Relaxed structures from a DFT study of interstitial N at the Σ5 (210)[001] symmetric tilt grain boundary in fluorite NiSi2

They can include metastable forms and reference structures, such as a clean host or a free molecule. Learned potentials proposed many of the starting structures, and made any amorphous part.

A slab (NNi84Si168), relaxed in r2SCAN with the first 42 atoms held:
253
Lattice="10.7722 0 0 5.3861 12.0437 0 0 0 38.74" pbc="T T F"
Si 4.012 5.509 17.195
Si 6.872 5.541 17.186
Si 9.374 5.605 17.165
Si 12.158 5.59 17.237
Si 12.091 11.531 17.195
Si 6.681 11.626 17.165
Si 9.465 11.612 17.237
Si 14.951 11.562 17.186
Ni 5.518 3.776 17.561
Ni 10.69 3.77 17.592
Ni 7.997 9.792 17.592
Ni 13.597 9.798 17.561
Si 9.658 1.778 18.172
Si 6.965 7.8 18.172
Si 6.601 1.78 18.279
Si 3.908 7.803 18.279
Si 2.777 2.06 18.673
Si 10.856 8.082 18.673
Si 12.164 4.05 19.293
Si 4.039 4.059 19.288
Ni 2.717 5.968 19.281
Si 9.471 10.072 19.293
Si 12.118 10.081 19.288
Ni 10.796 11.989 19.281
Si 9.286 4.133 19.361
Si 6.593 10.155 19.361
Si 6.804 3.947 19.474
Si 14.883 9.969 19.474
Ni 10.624 0.05 19.753
Ni 7.931 6.073 19.753
Si 1.223 1.742 20.458
Si 4.324 1.721 20.476
Ni 6.716 1.801 20.549
Si 9.167 1.834 20.487
Si 12.403 7.743 20.476
Ni 4.023 7.823 20.549
Si 9.302 7.764 20.458
Si 6.474 7.856 20.487
Ni 10.736 3.636 21.116
Ni 8.043 9.658 21.116
Ni 5.267 3.76 21.173
Ni 13.346 9.782 21.173
Si 9.523 1.742 6.508
Si 6.827 7.762 6.506
Si 1.127 2.019 6.762
Si 9.2 8.047 6.766
Ni 8.142 5.957 7.137
Ni 5.45 11.977 7.136
Si 9.702 4.14 7.478
Si 6.629 4.199 7.548
Si 7.012 10.159 7.477
Si 14.707 10.221 7.548
Si 4.105 4.181 7.629
Si 12.183 10.203 7.63
Ni 12.177 4.113 7.698
Ni 9.49 10.139 7.7
Ni 8.041 2.374 8.143
Ni 5.347 8.395 8.142
Ni 2.892 2.257 8.202
Ni 10.97 8.278 8.202
Si 12.223 6.394 8.549
Si 4.145 0.374 8.55
Si 6.702 0.515 8.59
Si 4.008 6.536 8.589
Si 1.447 0.544 8.798
Si 9.413 0.56 8.764
Si 6.719 6.583 8.764
Si 9.525 6.566 8.798
Ni 5.398 4.842 9.512
Ni 10.766 4.785 9.516
Ni 8.074 10.806 9.515
Ni 13.476 10.864 9.512
Si 1.413 3.009 9.841
Si 9.493 9.031 9.842
Si 6.742 3.009 9.899
Si 9.416 2.987 9.894
Si 4.048 9.031 9.898
Si 6.723 9.009 9.893
Si 4.098 2.994 9.951
Si 12.177 9.016 9.951
Ni 5.427 1.171 10.507
Ni 13.506 7.193 10.506
Ni 10.796 1.213 10.558
Ni 8.103 7.235 10.557
Si 4.048 5.436 11.184
Si 6.764 5.445 11.184
Si 9.431 5.429 11.174
Si 12.164 5.432 11.155
Si 6.739 11.451 11.174
Si 9.471 11.454 11.155
Si 12.127 11.458 11.184
Si 14.843 11.467 11.184
Ni 8.088 3.615 11.747
Ni 5.395 9.636 11.746
Ni 2.726 3.623 11.784
Ni 10.806 9.645 11.784
Si 1.365 1.842 12.322
Si 4.074 1.805 12.29
Si 6.751 1.803 12.296
Si 9.446 1.829 12.322
Si 4.058 7.825 12.296
Si 12.154 7.826 12.29
Si 6.753 7.851 12.322
Si 9.444 7.864 12.322
Ni 2.722 0.044 12.957
Ni 8.095 0.038 12.977
Ni 5.402 6.06 12.977
Ni 10.802 6.066 12.957
Si 6.739 4.25 13.523
Si 9.457 4.263 13.517
Si 6.764 10.284 13.517
Si 14.818 10.272 13.522
Si 4.06 4.249 13.581
Si 12.139 4.257 13.565
Si 9.446 10.279 13.565
Si 12.139 10.271 13.581
Ni 5.412 2.42 14.076
Ni 10.779 2.453 14.103
Ni 13.491 8.441 14.076
Ni 8.086 8.475 14.102
Si 1.38 0.692 14.747
Si 9.431 0.667 14.745
Si 6.738 6.689 14.745
Si 9.459 6.714 14.746
Si 6.758 0.648 14.755
Si 4.041 0.674 14.778
Si 4.065 6.669 14.755
Si 12.121 6.695 14.778
Ni 8.099 4.905 15.271
Ni 5.406 10.927 15.27
Ni 2.704 4.898 15.369
Ni 10.783 10.92 15.369
Si 4.081 3.054 15.94
Si 6.774 3.057 15.856
Si 9.423 3.099 15.859
Si 4.081 9.079 15.856
Si 6.729 9.12 15.858
Si 12.16 9.076 15.939
Si 12.107 3.089 15.955
Si 9.414 9.11 15.956
Ni 2.688 1.306 16.555
Ni 8.097 1.274 16.565
Ni 5.403 7.295 16.565
Ni 10.768 7.327 16.555
Si 12.16 5.447 21.503
Si 4 5.647 21.485
Si 9.461 11.472 21.507
Si 12.08 11.669 21.487
Si 9.382 5.469 21.585
Si 6.691 11.494 21.584
Si 6.713 5.462 21.667
Si 14.791 11.485 21.666
Ni 2.714 1.217 22.202
Ni 10.796 7.233 22.195
Ni 8.157 1.23 22.423
Ni 5.464 7.247 22.425
Si 1.351 3.011 22.846
Si 6.72 3.003 22.784
Si 9.436 9.03 22.84
Si 14.802 9.026 22.777
Si 4.017 3.033 22.879
Si 9.464 3.025 22.936
Si 6.769 9.047 22.931
Si 12.091 9.054 22.87
Ni 8.105 4.827 23.444
Ni 2.67 4.866 23.365
Ni 5.413 10.854 23.441
Ni 10.749 10.889 23.359
Si 1.385 0.598 24.021
Si 4.038 0.619 24.01
Si 9.468 6.613 24.014
Si 12.113 6.638 24.011
Si 6.734 0.592 24.073
Si 9.473 0.593 24.106
Si 4.042 6.611 24.079
Si 6.779 6.607 24.11
Ni 5.388 2.392 24.648
Ni 13.463 8.42 24.633
Ni 10.844 2.389 24.701
Ni 8.159 8.406 24.683
Si 4.047 4.209 25.198
Si 6.742 4.176 25.238
Si 12.16 4.216 25.223
Si 6.773 10.21 25.237
Si 9.461 10.242 25.211
Si 12.124 10.237 25.189
Si 14.815 10.205 25.223
Si 9.449 4.189 25.254
Ni 10.795 5.999 25.8
Ni 8.111 12.027 25.795
Ni 5.395 5.972 25.875
Ni 13.468 12.002 25.857
Si 4.046 7.795 26.435
Si 6.752 7.776 26.442
Si 12.138 7.796 26.423
Si 1.395 1.757 26.473
Si 4.074 1.767 26.454
Si 6.734 1.773 26.469
Si 9.435 1.755 26.459
Si 9.467 7.778 26.467
Ni 2.748 3.577 27.013
Ni 8.087 3.552 27.037
Ni 5.406 9.568 26.996
Ni 10.812 9.605 26.99
Si 9.424 5.374 27.605
Si 12.162 5.383 27.578
Si 6.728 11.398 27.584
Si 9.462 11.403 27.591
Si 6.731 5.337 27.701
Si 4.064 5.368 27.68
Si 12.139 11.388 27.663
Si 14.833 11.365 27.652
Ni 10.784 1.116 28.196
Ni 5.407 1.154 28.237
Ni 8.084 7.137 28.187
Ni 13.475 7.194 28.178
Si 1.343 2.923 28.808
Si 9.427 8.943 28.803
Si 4.047 2.936 28.913
Si 9.456 2.914 28.87
Si 6.74 8.911 28.857
Si 4.078 8.985 28.919
Si 12.116 8.965 28.872
Si 6.754 2.976 28.993
Ni 10.809 4.754 29.245
Ni 8.079 10.741 29.22
Ni 5.368 4.753 29.44
Ni 13.488 10.759 29.373
Si 3.984 0.453 29.999
Si 6.834 0.502 30.035
Si 12.113 6.504 29.963
Si 4.056 6.563 29.988
Si 9.491 0.477 30.103
Si 6.798 6.515 30.103
Si 1.233 0.355 30.218
Si 9.31 6.395 30.192
Ni 2.579 2.216 30.551
Ni 8.192 2.306 30.634
Ni 5.438 8.327 30.626
Ni 10.675 8.261 30.564
Si 9.598 4.085 31.199
Si 12.069 4.089 31.171
Si 6.879 10.099 31.182
Si 9.332 10.1 31.174
Si 12.198 10.081 31.21
Si 4.012 4.002 31.309
Ni 10.783 11.869 31.62
Ni 2.694 5.904 31.683
Si 6.548 1.799 32.107
Si 3.756 7.971 32.114
Si 4.167 1.72 32.235
Si 12.045 7.568 32.284
N 13.125 9.022 32.264

A slab (NNi84Si168), relaxed in r2SCAN with the first 42 atoms held:
253
Lattice="10.7722 0 0 5.3861 12.0437 0 0 0 38.74" pbc="T T F"
Si 4.012 5.509 17.195
Si 6.872 5.541 17.186
Si 9.374 5.605 17.165
Si 12.158 5.59 17.237
Si 12.091 11.531 17.195
Si 6.681 11.626 17.165
Si 9.465 11.612 17.237
Si 14.951 11.562 17.186
Ni 5.518 3.776 17.561
Ni 10.69 3.77 17.592
Ni 7.997 9.792 17.592
Ni 13.597 9.798 17.561
Si 9.658 1.778 18.172
Si 6.965 7.8 18.172
Si 6.601 1.78 18.279
Si 3.908 7.803 18.279
Si 2.777 2.06 18.673
Si 10.856 8.082 18.673
Si 12.164 4.05 19.293
Si 4.039 4.059 19.288
Ni 2.717 5.968 19.281
Si 9.471 10.072 19.293
Si 12.118 10.081 19.288
Ni 10.796 11.989 19.281
Si 9.286 4.133 19.361
Si 6.593 10.155 19.361
Si 6.804 3.947 19.474
Si 14.883 9.969 19.474
Ni 10.624 0.05 19.753
Ni 7.931 6.073 19.753
Si 1.223 1.742 20.458
Si 4.324 1.721 20.476
Ni 6.716 1.801 20.549
Si 9.167 1.834 20.487
Si 12.403 7.743 20.476
Ni 4.023 7.823 20.549
Si 9.302 7.764 20.458
Si 6.474 7.856 20.487
Ni 10.736 3.636 21.116
Ni 8.043 9.658 21.116
Ni 5.267 3.76 21.173
Ni 13.346 9.782 21.173
Si 9.521 1.741 6.508
Si 6.824 7.761 6.506
Si 1.124 2.019 6.763
Si 9.198 8.046 6.766
Ni 8.141 5.957 7.136
Ni 5.449 11.977 7.136
Si 9.701 4.139 7.478
Si 6.627 4.199 7.548
Si 7.011 10.159 7.477
Si 14.705 10.22 7.547
Si 4.104 4.18 7.63
Si 12.181 10.202 7.63
Ni 12.176 4.113 7.698
Ni 9.489 10.138 7.699
Ni 8.04 2.373 8.142
Ni 5.345 8.395 8.142
Ni 2.89 2.256 8.202
Ni 10.968 8.277 8.202
Si 12.222 6.394 8.549
Si 4.144 0.373 8.55
Si 6.7 0.515 8.59
Si 4.007 6.535 8.589
Si 1.445 0.543 8.797
Si 9.412 0.56 8.764
Si 6.718 6.582 8.764
Si 9.524 6.565 8.798
Ni 5.397 4.842 9.512
Ni 10.765 4.784 9.516
Ni 8.072 10.806 9.515
Ni 13.475 10.864 9.512
Si 1.412 3.009 9.841
Si 9.491 9.031 9.842
Si 6.741 3.009 9.899
Si 9.415 2.987 9.894
Si 4.047 9.031 9.898
Si 6.722 9.008 9.893
Si 4.096 2.994 9.951
Si 12.175 9.015 9.951
Ni 5.426 1.171 10.507
Ni 13.505 7.193 10.506
Ni 10.795 1.212 10.557
Ni 8.102 7.234 10.557
Si 4.047 5.436 11.184
Si 6.763 5.445 11.184
Si 9.43 5.429 11.174
Si 12.163 5.432 11.154
Si 6.738 11.451 11.174
Si 9.47 11.454 11.154
Si 12.126 11.458 11.184
Si 14.842 11.467 11.184
Ni 8.087 3.615 11.747
Ni 5.395 9.636 11.746
Ni 2.725 3.623 11.784
Ni 10.805 9.645 11.784
Si 1.365 1.842 12.322
Si 4.074 1.805 12.29
Si 6.75 1.803 12.296
Si 9.445 1.829 12.322
Si 4.057 7.825 12.295
Si 12.153 7.826 12.29
Si 6.752 7.851 12.322
Si 9.443 7.864 12.322
Ni 2.722 0.044 12.957
Ni 8.094 0.038 12.977
Ni 5.401 6.06 12.977
Ni 10.801 6.066 12.957
Si 6.739 4.25 13.523
Si 9.456 4.263 13.517
Si 6.763 10.284 13.517
Si 14.818 10.272 13.522
Si 4.059 4.249 13.581
Si 12.138 4.257 13.565
Si 9.445 10.279 13.565
Si 12.139 10.271 13.581
Ni 5.412 2.42 14.076
Ni 10.779 2.453 14.102
Ni 13.491 8.442 14.075
Ni 8.085 8.475 14.102
Si 1.379 0.692 14.746
Si 9.431 0.667 14.745
Si 6.738 6.689 14.745
Si 9.459 6.714 14.746
Si 6.758 0.648 14.755
Si 4.041 0.674 14.778
Si 4.064 6.669 14.755
Si 12.12 6.696 14.777
Ni 8.099 4.906 15.271
Ni 5.406 10.927 15.271
Ni 2.703 4.898 15.369
Ni 10.782 10.92 15.37
Si 4.08 3.054 15.94
Si 6.774 3.057 15.856
Si 9.422 3.099 15.858
Si 4.08 9.079 15.856
Si 6.729 9.121 15.859
Si 12.16 9.076 15.939
Si 12.106 3.088 15.955
Si 9.413 9.11 15.956
Ni 2.689 1.305 16.555
Ni 8.097 1.274 16.565
Ni 5.403 7.295 16.565
Ni 10.768 7.327 16.555
Si 12.158 5.448 21.504
Si 4.002 5.647 21.483
Si 9.463 11.471 21.508
Si 12.082 11.668 21.491
Si 9.381 5.47 21.586
Si 6.691 11.493 21.582
Si 6.71 5.464 21.664
Si 14.79 11.485 21.663
Ni 2.715 1.214 22.201
Ni 10.795 7.234 22.196
Ni 8.157 1.226 22.424
Ni 5.462 7.25 22.424
Si 1.356 3.012 22.84
Si 6.721 3.001 22.784
Si 9.436 9.031 22.841
Si 14.799 9.026 22.784
Si 4.018 3.03 22.878
Si 9.461 3.026 22.931
Si 6.769 9.047 22.93
Si 12.092 9.055 22.876
Ni 8.1 4.829 23.443
Ni 2.675 4.867 23.361
Ni 5.41 10.854 23.433
Ni 10.749 10.887 23.371
Si 1.386 0.594 24.02
Si 4.037 0.618 24.013
Si 9.466 6.614 24.016
Si 12.115 6.638 24.006
Si 6.741 0.588 24.081
Si 9.475 0.59 24.107
Si 4.039 6.615 24.077
Si 6.777 6.611 24.108
Ni 5.391 2.388 24.65
Ni 13.457 8.417 24.644
Ni 10.845 2.39 24.685
Ni 8.158 8.408 24.686
Si 4.052 4.211 25.191
Si 6.734 4.183 25.235
Si 9.456 4.189 25.243
Si 12.159 4.216 25.213
Si 6.764 10.206 25.226
Si 9.467 10.236 25.227
Si 12.131 10.238 25.201
Si 14.819 10.2 25.222
Ni 10.799 5.997 25.788
Ni 8.102 12.018 25.801
Ni 5.386 5.986 25.87
Ni 13.484 12 25.868
Si 4.075 1.756 26.45
Si 6.756 7.775 26.444
Si 12.146 7.782 26.448
Si 1.385 1.76 26.458
Si 6.747 1.772 26.468
Si 9.44 1.762 26.457
Si 4.032 7.796 26.457
Si 9.479 7.78 26.461
Ni 2.744 3.568 26.99
Ni 8.087 3.56 27.012
Ni 5.402 9.571 26.991
Ni 10.829 9.592 27.008
Si 9.426 5.378 27.592
Si 12.158 5.375 27.574
Si 6.718 11.397 27.579
Si 9.479 11.394 27.582
Si 4.075 5.348 27.676
Si 6.769 5.358 27.666
Si 12.161 11.372 27.674
Si 14.828 11.353 27.697
Ni 5.418 1.136 28.218
Ni 10.772 1.136 28.203
Ni 8.113 7.159 28.182
Ni 13.473 7.158 28.221
Si 9.454 2.924 28.85
Si 1.347 2.958 28.802
Si 4.115 2.96 28.842
Si 6.747 8.926 28.825
Si 9.411 8.971 28.834
Si 12.09 8.931 28.907
Si 4.071 8.953 28.925
Si 6.812 2.927 29.007
Ni 10.79 4.751 29.231
Ni 8.086 10.782 29.24
Ni 5.447 4.736 29.393
Ni 13.472 10.703 29.402
Si 1.432 0.558 29.917
Si 4.019 0.483 30.008
Si 6.841 0.469 30.023
Si 4.135 6.513 30.009
Si 12.041 6.522 30.016
Si 6.824 6.496 30.092
Si 9.583 0.262 30.217
Si 9.309 6.365 30.247
Ni 2.701 2.338 30.505
Ni 8.286 2.189 30.628
Ni 5.478 8.299 30.592
Ni 10.608 8.273 30.599
N 5.72 11.736 30.988
Si 6.632 10.193 31.067
Si 9.623 4.03 31.192
Si 4.097 4.105 31.242
Si 12.08 4.113 31.167
Si 12.14 10.03 31.249
Si 9.248 10.157 31.21
Ni 2.7 5.928 31.629
Ni 10.782 11.882 31.639
Si 3.784 7.959 32.007
Si 6.639 1.754 32.112
Si 4.254 1.823 32.197
Si 12.198 7.775 32.283

A slab (NNi84Si168), relaxed in r2SCAN with the first 42 atoms held:
253
Lattice="10.7722 0 0 5.3861 12.0437 0 0 0 38.74" pbc="T T F"
Si 4.012 5.509 17.195
Si 6.872 5.541 17.186
Si 9.374 5.605 17.165
Si 12.158 5.59 17.237
Si 12.091 11.531 17.195
Si 6.681 11.626 17.165
Si 9.465 11.612 17.237
Si 14.951 11.562 17.186
Ni 5.518 3.776 17.561
Ni 10.69 3.77 17.592
Ni 7.997 9.792 17.592
Ni 13.597 9.798 17.561
Si 9.658 1.778 18.172
Si 6.965 7.8 18.172
Si 6.601 1.78 18.279
Si 3.908 7.803 18.279
Si 2.777 2.06 18.673
Si 10.856 8.082 18.673
Si 12.164 4.05 19.293
Si 4.039 4.059 19.288
Ni 2.717 5.968 19.281
Si 9.471 10.072 19.293
Si 12.118 10.081 19.288
Ni 10.796 11.989 19.281
Si 9.286 4.133 19.361
Si 6.593 10.155 19.361
Si 6.804 3.947 19.474
Si 14.883 9.969 19.474
Ni 10.624 0.05 19.753
Ni 7.931 6.073 19.753
Si 1.223 1.742 20.458
Si 4.324 1.721 20.476
Ni 6.716 1.801 20.549
Si 9.167 1.834 20.487
Si 12.403 7.743 20.476
Ni 4.023 7.823 20.549
Si 9.302 7.764 20.458
Si 6.474 7.856 20.487
Ni 10.736 3.636 21.116
Ni 8.043 9.658 21.116
Ni 5.267 3.76 21.173
Ni 13.346 9.782 21.173
Si 1.455 1.545 6.477
Si 6.775 7.803 6.5
Si 9.872 1.92 6.691
Si 9.173 8.094 6.774
Ni 8.07 6.029 7.115
Ni 5.507 11.843 7.126
Ni 11.517 3.443 7.489
Si 6.613 4.234 7.521
Si 9.421 4.222 7.519
Si 7.121 10.122 7.494
Si 14.665 10.195 7.556
Si 3.944 4.206 7.686
Ni 9.575 10.149 7.728
Si 12.157 10.181 7.655
N 3.046 5.765 7.763
Ni 8.054 2.36 8.122
Ni 2.854 2.258 8.159
Ni 11.001 8.222 8.201
Ni 5.394 8.474 8.202
Si 12.289 6.326 8.539
Si 4.16 0.397 8.565
Si 6.694 0.523 8.608
Si 9.436 0.507 8.733
Si 1.428 0.532 8.811
Si 6.706 6.606 8.768
Si 9.521 6.561 8.764
Si 4.15 6.661 8.805
Ni 10.801 4.783 9.42
Ni 5.422 4.824 9.487
Ni 8.118 10.813 9.53
Ni 13.45 10.869 9.523
Si 1.372 2.967 9.772
Si 9.518 9.012 9.846
Si 4.065 2.986 9.943
Si 6.753 2.994 9.881
Si 9.425 2.987 9.891
Si 6.764 9.028 9.936
Si 14.811 9.073 9.918
Si 12.166 9.013 9.965
Ni 5.418 1.193 10.528
Ni 13.515 7.231 10.54
Ni 10.777 1.193 10.565
Ni 8.107 7.216 10.555
Si 9.465 5.413 11.131
Si 12.164 5.435 11.103
Si 4.042 5.425 11.168
Si 6.777 5.426 11.182
Si 6.749 11.449 11.175
Si 9.481 11.468 11.178
Si 12.113 11.469 11.196
Si 14.831 11.463 11.196
Ni 8.106 3.611 11.743
Ni 2.7 3.623 11.762
Ni 5.402 9.645 11.762
Ni 10.802 9.649 11.796
Si 1.353 1.843 12.32
Si 4.059 1.817 12.294
Si 6.751 1.814 12.301
Si 9.445 1.821 12.326
Si 4.064 7.838 12.326
Si 6.75 7.84 12.315
Si 12.156 7.833 12.311
Si 9.447 7.857 12.318
Ni 10.809 6.061 12.937
Ni 8.086 0.04 12.985
Ni 2.718 0.054 12.964
Ni 5.391 6.048 12.964
Si 6.746 4.25 13.514
Si 9.462 4.266 13.509
Si 6.768 10.29 13.526
Si 14.815 10.275 13.532
Si 4.043 4.243 13.574
Si 12.136 4.253 13.558
Si 9.439 10.282 13.569
Si 12.136 10.271 13.59
Ni 5.406 2.429 14.072
Ni 10.774 2.453 14.105
Ni 13.492 8.45 14.097
Ni 8.082 8.469 14.095
Si 1.377 0.696 14.75
Si 9.429 0.67 14.748
Si 6.735 6.682 14.738
Si 9.463 6.709 14.736
Si 4.041 0.678 14.78
Si 6.749 0.652 14.755
Si 4.063 6.667 14.753
Si 12.12 6.694 14.771
Ni 8.101 4.906 15.267
Ni 5.406 10.929 15.276
Ni 2.7 4.899 15.367
Ni 10.777 10.92 15.373
Si 4.078 3.058 15.939
Si 6.774 3.061 15.853
Si 9.421 3.1 15.858
Si 4.085 9.08 15.864
Si 6.729 9.119 15.858
Si 12.157 9.078 15.948
Si 12.106 3.09 15.954
Si 9.411 9.106 15.955
Ni 2.688 1.306 16.556
Ni 8.093 1.274 16.565
Ni 5.405 7.293 16.56
Ni 10.767 7.326 16.552
Si 12.157 5.449 21.507
Si 4.002 5.647 21.488
Si 9.464 11.471 21.508
Si 12.081 11.669 21.489
Si 9.384 5.471 21.585
Si 6.69 11.493 21.585
Si 6.712 5.463 21.666
Si 14.791 11.486 21.666
Ni 2.716 1.215 22.196
Ni 10.795 7.237 22.196
Ni 8.157 1.229 22.425
Ni 5.464 7.25 22.425
Si 1.355 3.011 22.842
Si 6.722 3.005 22.783
Si 9.435 9.033 22.843
Si 14.801 9.027 22.783
Si 4.016 3.033 22.876
Si 9.463 3.027 22.934
Si 6.77 9.049 22.934
Si 12.095 9.055 22.877
Ni 8.104 4.832 23.442
Ni 2.672 4.867 23.364
Ni 5.411 10.854 23.442
Ni 10.751 10.889 23.365
Si 1.388 0.596 24.016
Si 4.037 0.62 24.007
Si 9.467 6.618 24.016
Si 12.117 6.642 24.006
Si 6.736 0.591 24.079
Si 9.473 0.592 24.11
Si 4.043 6.613 24.078
Si 6.78 6.614 24.109
Ni 5.387 2.395 24.643
Ni 13.466 8.417 24.643
Ni 10.85 2.389 24.691
Ni 8.157 8.411 24.691
Si 4.048 4.213 25.195
Si 6.739 4.181 25.232
Si 9.46 4.191 25.241
Si 12.16 4.219 25.221
Si 6.767 10.213 25.241
Si 9.467 10.241 25.221
Si 12.127 10.235 25.195
Si 14.818 10.203 25.232
Ni 10.802 6.005 25.79
Ni 8.109 12.026 25.79
Ni 5.392 5.979 25.869
Ni 13.471 12 25.869
Si 4.072 1.769 26.445
Si 12.151 7.791 26.445
Si 1.394 1.757 26.468
Si 6.737 1.777 26.458
Si 9.443 1.756 26.452
Si 4.043 7.798 26.458
Si 6.75 7.778 26.452
Si 9.473 7.779 26.468
Ni 2.746 3.577 27.004
Ni 8.095 3.551 27.009
Ni 5.402 9.573 27.009
Ni 10.825 9.599 27.004
Si 9.423 5.381 27.587
Si 12.162 5.386 27.581
Si 6.73 11.403 27.587
Si 9.469 11.408 27.581
Si 6.748 5.34 27.677
Si 4.068 5.363 27.678
Si 12.148 11.385 27.679
Si 14.827 11.361 27.678
Ni 10.784 1.121 28.191
Ni 5.408 1.159 28.22
Ni 8.091 7.143 28.191
Ni 13.487 7.181 28.22
Si 1.336 2.936 28.802
Si 9.416 8.959 28.802
Si 4.051 2.944 28.889
Si 9.451 2.913 28.853
Si 6.758 8.935 28.853
Si 12.13 8.966 28.889
Si 6.77 2.967 28.96
Si 4.077 8.989 28.96
Ni 10.787 4.752 29.221
Ni 8.094 10.774 29.221
Ni 5.402 4.743 29.411
Ni 13.481 10.764 29.412
Si 3.984 0.49 29.996
Si 6.825 0.529 30.021
Si 12.063 6.512 29.996
Si 4.132 6.551 30.021
Si 9.498 0.491 30.105
Si 6.805 6.513 30.105
Si 1.238 0.383 30.212
Si 9.317 6.404 30.212
Ni 2.581 2.253 30.549
Ni 10.66 8.275 30.549
Ni 8.193 2.323 30.627
Ni 5.499 8.345 30.627
Si 9.596 4.1 31.179
Si 12.042 4.114 31.161
Si 6.903 10.122 31.179
Si 9.349 10.136 31.161
Si 4.047 4.04 31.254
Si 12.126 10.062 31.254
Ni 2.7 5.903 31.626
Ni 10.779 11.925 31.626
Si 6.528 1.871 32.075
Si 3.834 7.894 32.074
Si 4.156 1.775 32.236
Si 12.234 7.796 32.237
